Relaxed structures: Ca2NbN3

Films of Ca2NbN3 were cut with (001), (100) or (110) faces. Each has the bulk's composition, and bare surfaces. Indices refer to the conventional cell of the ordered crystal (C2/c). The in-plane lattice was held at the bulk's, and all atoms relaxed.

Ca2NbN3 (C2/c), relaxed in HSE06 (VASP):
{"group": "C2/c", "cell": {"a": 10.339, "b": 6.727, "c": 5.928, "beta": 116.92}, "sites": [["Ca", "8f", 0.1673, 0.0842, 0.08], ["N", "4e", 0, 0.1354, 0.25], ["N", "8f", 0.1406, 0.4392, 0.0609], ["Nb", "4e", 0, 0.4197, 0.25]]}

Ca2NbN3 (C2/c), relaxed in LDA (SIESTA):
{"group": "C2/c", "cell": {"a": 10.189, "b": 6.648, "c": 5.874, "beta": 116.78}, "sites": [["Ca", "8f", 0.1668, 0.0834, 0.0785], ["N", "4e", 0, 0.1296, 0.25], ["N", "8f", 0.1428, 0.4371, 0.0652], ["Nb", "4e", 0, 0.4197, 0.25]]}

The (001) surface of Ca2NbN3 (C2/c), 10.5 Å film, relaxed in HSE06 (VASP):
24
Lattice="6.1667 -0.0048 0 -2.4943 5.6397 0 0 0 22.8748" pbc="T T F"
Ca -1.838 4.3 6.428
N 2.674 2.705 6.507
Nb 1.659 3.728 7.712
N 2.734 5.279 7.691
Ca 3.581 1.229 8.104
N -0.244 4.478 8.243
Ca 0.587 0.461 9.18
N 1.653 2.607 9.293
N 4.981 1.891 10.104
Nb -0.214 3.485 10.121
N -1.65 4.678 11.039
Ca 2.973 2.776 11.118
Ca 4.866 0.143 11.757
N 0.829 3.885 11.836
N 2.858 1.028 12.771
Nb -0.607 5.078 12.754
N 0.02 0.317 13.581
Ca 1.086 2.462 13.695
N -0.577 4.085 14.632
Ca 4.259 1.69 14.771
N 2.611 3.279 15.184
Nb 3.686 4.831 15.162
N 5.166 0.214 16.368
Ca 1.017 4.264 16.447

The (001) surface of Ca2NbN3 (C2/c), 10.5 Å film, relaxed in PBEsol (VASP):
24
Lattice="6.129 0.0002 0 -2.4745 5.6073 0 0 0 22.8748" pbc="T T F"
Ca -1.799 4.276 6.446
N 2.704 2.684 6.521
Nb 1.655 3.705 7.715
N 2.743 5.255 7.699
Ca 3.572 1.223 8.125
N -0.239 4.471 8.26
Ca 0.588 0.455 9.194
N 1.653 2.58 9.299
N 4.945 1.866 10.103
Nb -0.2 3.468 10.123
N -1.653 4.651 11.039
Ca 2.962 2.761 11.118
Ca 4.833 0.148 11.757
N 0.844 3.866 11.836
N 2.849 1.043 12.772
Nb -0.609 5.049 12.752
N 0.012 0.329 13.576
Ca 1.077 2.454 13.681
N -0.57 4.045 14.615
Ca 4.222 1.687 14.75
N 2.577 3.262 15.176
Nb 3.665 4.812 15.16
N 5.09 0.225 16.354
Ca 0.99 4.241 16.429

The (001) surface of Ca2NbN3 (C2/c), 10.5 Å film, relaxed in r2SCAN (VASP):
24
Lattice="6.1812 -0.0064 0 -2.5016 5.6524 0 0 0 22.8748" pbc="T T F"
Ca -1.827 4.31 6.407
N 2.699 2.699 6.487
Nb 1.667 3.728 7.693
N 2.749 5.287 7.677
Ca 3.591 1.222 8.1
N -0.244 4.495 8.236
Ca 0.589 0.458 9.174
N 1.664 2.6 9.282
N 4.988 1.883 10.095
Nb -0.213 3.492 10.114
N -1.663 4.688 11.039
Ca 2.98 2.78 11.118
Ca 4.877 0.143 11.757
N 0.838 3.894 11.836
N 2.869 1.04 12.78
Nb -0.613 5.09 12.761
N 0.012 0.329 13.593
Ca 1.087 2.471 13.7
N -0.582 4.087 14.639
Ca 4.266 1.702 14.775
N 2.607 3.289 15.198
Nb 3.689 4.848 15.182
N 5.158 0.224 16.388
Ca 1.001 4.272 16.467

The (001) surface of Ca2NbN3 (C2/c), 10.5 Å film, relaxed in LDA (SIESTA):
24
Lattice="6.0833 0.0035 0 -2.453 5.5668 0 0 0 22.8748" pbc="T T F"
Ca -1.754 4.227 6.499
N 2.732 2.643 6.562
Nb 1.653 3.665 7.726
N 2.741 5.216 7.712
Ca 3.543 1.193 8.166
N -0.227 4.453 8.287
Ca 0.579 0.445 9.214
N 1.64 2.542 9.314
N 4.899 1.836 10.105
Nb -0.191 3.439 10.128
N -1.652 4.612 11.042
Ca 2.942 2.741 11.116
Ca 4.796 0.152 11.759
N 0.853 3.845 11.833
Nb -0.607 5.018 12.747
N 2.839 1.058 12.769
N 0.015 0.348 13.561
Ca 1.076 2.445 13.661
N -0.571 4.004 14.588
Ca 4.194 1.7 14.709
Nb 3.632 4.796 15.149
N 2.544 3.245 15.163
N 5.005 0.251 16.313
Ca 0.955 4.23 16.376

The (100) surface of Ca2NbN3 (C2/c), 9.2 Å film, relaxed in HSE06 (VASP):
24
Lattice="5.9279 0 0 0 6.7259 0 0 0 20.6463" pbc="T T F"
N 4.899 0.411 6.644
N 1.935 6.315 6.644
Ca 3.988 2.409 7.403
Ca 1.024 4.317 7.403
Nb 0.546 0.552 7.703
Nb 3.51 6.174 7.703
N 0.197 2.386 8.485
N 3.161 4.34 8.485
N 3.029 0.745 9.001
N 0.065 5.981 9.001
Ca 2.038 2.569 10.092
Ca 5.002 4.157 10.092
Ca 4.936 0.794 10.555
Ca 1.972 5.932 10.555
N 3.946 2.618 11.646
N 0.982 4.108 11.646
N 0.85 0.977 12.161
N 3.814 5.749 12.161
Nb 0.501 2.811 12.944
Nb 3.465 3.915 12.944
Ca 2.986 0.954 13.243
Ca 0.023 5.772 13.243
N 2.076 2.952 14.002
N 5.04 3.774 14.002

The (100) surface of Ca2NbN3 (C2/c), 9.2 Å film, relaxed in PBEsol (VASP):
24
Lattice="5.9061 0 0 0 6.6933 0 0 0 20.6463" pbc="T T F"
N 4.899 0.456 6.653
N 1.946 6.237 6.653
Ca 3.99 2.416 7.443
Ca 1.037 4.277 7.443
Nb 0.584 0.556 7.714
Nb 3.537 6.137 7.714
N 0.18 2.375 8.552
N 3.133 4.318 8.552
N 3.001 0.763 8.983
N 0.048 5.93 8.983
Ca 2.024 2.546 10.119
Ca 4.977 4.147 10.119
Ca 4.925 0.8 10.527
Ca 1.972 5.893 10.527
N 3.948 2.584 11.663
N 0.995 4.11 11.663
N 0.863 0.971 12.094
N 3.816 5.722 12.094
Nb 0.459 2.791 12.933
Nb 3.412 3.903 12.933
Ca 2.959 0.931 13.203
Ca 0.006 5.763 13.203
N 2.051 2.89 13.993
N 5.004 3.803 13.993

The (100) surface of Ca2NbN3 (C2/c), 9.2 Å film, relaxed in r2SCAN (VASP):
24
Lattice="5.9544 0 0 0 6.7392 0 0 0 20.6463" pbc="T T F"
N 4.921 0.412 6.626
N 1.943 6.328 6.626
Ca 3.997 2.413 7.396
Ca 1.02 4.326 7.396
Nb 0.55 0.558 7.692
Nb 3.527 6.181 7.692
N 0.183 2.397 8.493
N 3.16 4.342 8.493
N 3.048 0.751 8.998
N 0.071 5.988 8.998
Ca 2.045 2.575 10.093
Ca 5.022 4.164 10.093
Ca 4.961 0.795 10.553
Ca 1.984 5.945 10.553
N 3.958 2.619 11.648
N 0.981 4.12 11.648
N 0.869 0.973 12.153
N 3.846 5.766 12.153
Nb 0.501 2.812 12.954
Nb 3.479 3.927 12.954
Ca 3.009 0.956 13.25
Ca 0.032 5.783 13.25
N 2.086 2.958 14.02
N 5.063 3.781 14.02

The (100) surface of Ca2NbN3 (C2/c), 9.2 Å film, relaxed in LDA (SIESTA):
24
Lattice="5.8735 0 0 0 6.6489 0 0 0 20.6463" pbc="T T F"
N 4.883 0.495 6.681
N 1.947 6.154 6.681
Ca 3.984 2.421 7.508
Ca 1.047 4.228 7.508
Nb 0.614 0.558 7.731
Nb 3.55 6.091 7.731
N 0.17 2.357 8.62
N 3.107 4.292 8.62
N 2.966 0.776 8.972
N 0.029 5.873 8.972
Ca 2.008 2.515 10.148
Ca 4.945 4.133 10.148
Ca 4.903 0.809 10.498
Ca 1.966 5.84 10.498
N 3.945 2.548 11.674
N 1.008 4.101 11.674
N 0.867 0.967 12.026
N 3.804 5.682 12.026
Nb 0.424 2.767 12.915
Nb 3.36 3.882 12.915
Ca 2.927 0.904 13.138
Ca 5.864 5.745 13.138
N 2.027 2.83 13.965
N 4.964 3.819 13.965

The (110) surface of Ca2NbN3 (C2/c), 10.8 Å film, relaxed in HSE06 (VASP):
24
Lattice="5.9279 -0.0077 0 -2.3323 5.7086 0 0 0 22.9099" pbc="T T F"
Ca 4.132 3.959 6.544
N 1.432 0.346 6.887
Ca 0.978 4.903 7.499
N -0.222 2.873 7.694
Nb 1.374 1.693 8.193
N 2.728 3.282 8.166
N 3.321 0.697 9.228
Nb 4.45 2.289 9.211
N 0.305 1.212 9.813
Ca 2.693 4.881 10.072
N 4.413 3.408 10.753
Ca -0.305 5.561 10.98
Ca 0.294 2.376 11.93
N 1.504 4.522 12.157
Ca 3.225 3.049 12.838
N 2.017 1.017 13.097
N 4.929 1.524 13.682
Nb 1.468 5.641 13.699
Nb 0.948 0.536 14.717
N 3.189 4.648 14.744
N 0.212 5.064 15.216
Ca -0.988 3.035 15.411
N 0.89 1.883 16.022
Ca 1.785 3.971 16.366

The (110) surface of Ca2NbN3 (C2/c), 10.8 Å film, relaxed in PBEsol (VASP):
24
Lattice="5.9061 0.0004 0 -2.316 5.6746 0 0 0 22.9099" pbc="T T F"
Ca 4.14 3.935 6.561
N 1.439 0.332 6.91
Ca 1.006 4.876 7.497
N -0.195 2.879 7.721
Nb 1.404 1.677 8.233
N 2.751 3.28 8.19
N 3.292 0.692 9.226
Nb 4.447 2.292 9.22
N 0.303 1.198 9.84
Ca 2.687 4.86 10.079
N 4.404 3.409 10.776
Ca -0.298 5.524 10.978
Ca 0.299 2.371 11.932
N 1.502 4.486 12.134
Ca 3.22 3.035 12.831
N 2.014 1.022 13.07
N 4.931 1.528 13.684
Nb 1.46 5.603 13.69
Nb 0.913 0.543 14.677
N 3.156 4.615 14.72
N 0.196 5.016 15.189
Ca -1.005 3.018 15.413
N 0.877 1.888 16
Ca 1.767 3.96 16.349

The (110) surface of Ca2NbN3 (C2/c), 10.8 Å film, relaxed in r2SCAN (VASP):
24
Lattice="5.9544 -0.0059 0 -2.341 5.7207 0 0 0 22.9099" pbc="T T F"
Ca 4.159 3.972 6.524
N 1.442 0.35 6.873
Ca 0.997 4.924 7.475
N -0.214 2.896 7.689
Nb 1.388 1.704 8.191
N 2.75 3.302 8.16
N 3.338 0.699 9.218
Nb 4.473 2.304 9.205
N 0.313 1.216 9.816
Ca 2.705 4.897 10.069
N 4.435 3.424 10.761
Ca -0.305 5.571 10.973
Ca 0.297 2.384 11.937
N 1.512 4.525 12.149
Ca 3.241 3.052 12.841
N 2.021 1.019 13.093
N 4.949 1.529 13.692
Nb 1.474 5.645 13.704
Nb 0.945 0.53 14.719
N 3.196 4.647 14.749
N 0.206 5.059 15.221
Ca -1.005 3.032 15.435
N 0.891 1.885 16.037
Ca 1.788 3.978 16.386

The (110) surface of Ca2NbN3 (C2/c), 10.8 Å film, relaxed in LDA (SIESTA):
24
Lattice="5.8735 0.0039 0 -2.2998 5.6318 0 0 0 22.9099" pbc="T T F"
Ca 4.124 3.917 6.602
N 1.448 0.321 6.928
Ca 1.015 4.84 7.523
N -0.185 2.865 7.744
N 2.746 3.268 8.218
Nb 1.413 1.657 8.26
N 3.258 0.685 9.239
Nb 4.431 2.28 9.24
N 0.292 1.183 9.862
Ca 2.668 4.823 10.093
N 4.385 3.401 10.797
Ca -0.3 5.478 10.981
Ca 0.305 2.359 11.929
N 1.494 4.44 12.113
Ca 3.211 3.018 12.817
N 2.013 1.022 13.048
N 4.921 1.524 13.671
Nb 1.448 5.561 13.67
Nb 0.892 0.548 14.65
N 3.132 4.573 14.692
N 0.19 4.972 15.166
Ca -1.01 2.997 15.387
N 0.857 1.884 15.982
Ca 1.755 3.924 16.308
